Relaxed structures: Fm-3m Al(111) on Pnma SrCaSn(001)

13 cells of Al(111) on 2 of SrCaSn(001), with [3-41] along [1-10]; the film is strained by +1.4% and −4.2% in the plane and +1.4% along its normal. The learned potential PET-MAD placed the film on the substrate, for up to three pairs of terminations. DFT then relaxed up to 6 Å on each side of the interface, with the rest of the substrate held and the rest of the film rigid, and the same atoms of each slab alone.

The interface (Al78Ca20Sn20Sr20), relaxed in r2SCAN+rVV10:
138
Lattice="5.1412 8.4172 0 -5.1412 8.4172 0 0 0 50.4" pbc="T T F"
Sr -1.285 3.979 7.016
Sr -1.285 12.396 7.016
Sn -3.855 10.487 7.746
Sn 1.286 10.487 7.746
Ca -3.862 7.352 7.846
Ca 1.28 7.352 7.846
Ca -1.286 9.602 9.312
Ca 3.856 9.602 9.312
Sn -1.289 6.388 9.581
Sn 3.852 6.388 9.581
Sr 1.285 4.063 10.399
Sr 1.285 12.48 10.399
Sr -3.855 8.272 11.652
Sr 1.287 8.272 11.652
Sn -1.285 2.221 12.379
Sn -1.285 10.638 12.379
Ca -1.285 5.463 12.752
Ca -1.285 13.88 12.752
Ca 1.285 2.954 14.112
Ca 1.285 11.371 14.112
Sn 1.285 6.196 14.485
Sn 1.285 14.613 14.485
Sr -1.285 8.599 15.183
Sr 3.856 8.599 15.183
Sr -1.285 4.39 16.484
Sr -1.285 12.808 16.484
Sn -3.856 10.405 17.182
Sn 1.285 10.405 17.182
Ca -3.856 7.162 17.555
Ca 1.285 7.162 17.555
Ca -1.285 9.672 18.915
Ca 3.856 9.672 18.915
Sn -1.285 6.43 19.288
Sn 3.856 6.43 19.288
Sr 1.285 4.027 19.987
Sr 1.285 12.444 19.987
Sr -3.856 8.235 21.287
Sr 1.285 8.235 21.287
Sn -1.285 2.221 21.986
Sn -1.285 10.638 21.986
Ca -1.285 5.463 22.359
Ca -1.285 13.88 22.359
Ca 1.285 2.954 23.719
Ca 1.285 11.371 23.719
Sn 1.285 6.196 24.092
Sn 1.285 14.613 24.092
Sr -1.294 8.626 24.772
Sr 3.872 8.587 24.836
Sr -1.28 4.289 25.991
Sr -1.273 12.778 25.973
Sn -3.821 10.327 26.704
Sn 1.222 10.348 26.726
Ca 1.245 7.237 27.154
Ca -3.783 7.281 27.236
Sn 3.849 6.489 28.703
Ca 3.733 9.709 28.747
Sn -1.201 6.082 28.853
Ca -1.221 9.443 28.871
Sr 1.107 12.625 29.126
Sr 1.493 4.011 29.155
Al 0.049 16.038 31.072
Al -2.342 7.016 31.322
Al 0.465 6.383 31.397
Al -1.478 4.384 31.476
Al 3.26 5.692 31.53
Al -1.102 11.518 31.591
Al 2.437 8.286 31.665
Al -3.126 9.602 31.671
Al -0.667 1.792 31.794
Al 1.669 10.884 31.782
Al -0.335 8.91 31.898
Al 0.878 13.575 32.042
Al 1.246 3.815 32.107
Al -1.079 5.976 33.804
Al 3.72 7.246 33.947
Al -1.894 8.528 34.136
Al -4.619 9.197 34.079
Al 2.868 9.814 34.114
Al 0.102 10.508 34.107
Al -0.352 3.377 34.203
Al 1.688 5.357 34.209
Al -3.834 6.631 34.207
Al 0.903 7.897 34.151
Al -2.632 11.118 34.175
Al 2.102 12.432 34.183
Al -0.74 13.088 34.159
Al 0.894 2.314 36.477
Al 0.103 4.904 36.477
Al -2.665 5.552 36.477
Al 2.081 6.847 36.477
Al -0.687 7.494 36.477
Al -3.456 8.142 36.477
Al 4.058 8.789 36.477
Al 1.29 9.437 36.477
Al -1.478 10.084 36.477
Al 3.267 11.379 36.477
Al 0.499 12.027 36.477
Al -2.269 12.674 36.477
Al -0.292 14.617 36.477
Al -0.688 1.883 38.806
Al 1.29 3.825 38.806
Al -1.478 4.473 38.806
Al 3.267 5.768 38.806
Al 0.499 6.415 38.806
Al -2.269 7.063 38.806
Al 2.476 8.358 38.806
Al -0.292 9.005 38.806
Al -3.06 9.652 38.806
Al 1.685 10.947 38.806
Al -1.083 11.595 38.806
Al 0.894 13.537 38.806
Al 0.103 16.127 38.806
Al -0.264 3.426 41.129
Al 1.713 5.368 41.129
Al -1.055 6.016 41.129
Al -3.823 6.663 41.129
Al 3.691 7.311 41.129
Al 0.922 7.958 41.129
Al -1.846 8.605 41.129
Al -4.614 9.253 41.129
Al 2.9 9.9 41.129
Al 0.131 10.548 41.129
Al -2.637 11.195 41.129
Al 2.109 12.49 41.129
Al -0.66 13.138 41.129
Al 0.936 2.358 43.472
Al -1.833 3.005 43.472
Al 0.145 4.948 43.472
Al -2.623 5.595 43.472
Al 2.122 6.89 43.472
Al -0.646 7.538 43.472
Al -3.414 8.185 43.472
Al 4.1 8.833 43.472
Al 1.331 9.48 43.472
Al -1.437 10.128 43.472
Al 0.54 12.07 43.472
Al -2.228 12.717 43.472
Al -0.251 14.66 43.472

The strained slab of Fm-3m Al(111) alone (Al78), relaxed in r2SCAN+rVV10:
78
Lattice="5.1412 8.4172 0 -5.1412 8.4172 0 0 0 25.6" pbc="T T F"
Al -0.685 1.839 6.956
Al 1.293 3.781 6.955
Al -1.476 4.428 6.956
Al 3.27 5.723 6.956
Al 0.501 6.371 6.955
Al -2.267 7.018 6.956
Al 2.479 8.313 6.956
Al -0.289 8.961 6.956
Al -3.058 9.608 6.956
Al 1.688 10.903 6.956
Al -1.08 11.551 6.956
Al 0.897 13.493 6.955
Al 0.106 16.083 6.957
Al -0.27 3.372 9.327
Al 1.707 5.314 9.327
Al -1.061 5.962 9.327
Al -3.829 6.609 9.327
Al 3.685 7.257 9.327
Al 0.916 7.904 9.327
Al -1.852 8.552 9.327
Al -4.62 9.199 9.327
Al 2.894 9.847 9.327
Al 0.125 10.494 9.327
Al -2.643 11.142 9.327
Al 2.103 12.437 9.327
Al -0.666 13.084 9.327
Al 0.938 2.324 11.633
Al 0.146 4.914 11.633
Al -2.622 5.562 11.633
Al 2.124 6.856 11.633
Al -0.644 7.504 11.633
Al -3.413 8.152 11.633
Al 4.101 8.799 11.633
Al 1.333 9.446 11.633
Al -1.435 10.094 11.633
Al 3.31 11.389 11.633
Al 0.542 12.036 11.633
Al -2.226 12.684 11.633
Al -0.249 14.626 11.633
Al -0.644 1.893 13.962
Al 1.333 3.835 13.962
Al -1.435 4.482 13.962
Al 3.31 5.777 13.962
Al 0.542 6.425 13.962
Al -2.226 7.072 13.962
Al 2.519 8.367 13.962
Al -0.249 9.015 13.962
Al -3.017 9.662 13.962
Al 1.728 10.957 13.962
Al -1.04 11.605 13.962
Al 0.938 13.547 13.962
Al 0.146 16.137 13.962
Al -0.221 3.435 16.285
Al 1.756 5.378 16.285
Al -1.012 6.025 16.285
Al -3.78 6.673 16.285
Al 3.734 7.32 16.285
Al 0.965 7.968 16.285
Al -1.803 8.615 16.285
Al -4.571 9.263 16.285
Al 2.943 9.91 16.285
Al 0.174 10.558 16.285
Al -2.594 11.205 16.285
Al 2.152 12.5 16.285
Al -0.617 13.148 16.285
Al 0.979 2.368 18.628
Al -1.789 3.015 18.628
Al 0.188 4.958 18.628
Al -2.58 5.605 18.628
Al 2.165 6.9 18.628
Al -0.603 7.548 18.628
Al -3.371 8.195 18.628
Al 4.143 8.842 18.628
Al 1.374 9.49 18.628
Al -1.394 10.137 18.628
Al 0.584 12.08 18.628
Al -2.185 12.727 18.628
Al -0.208 14.67 18.628
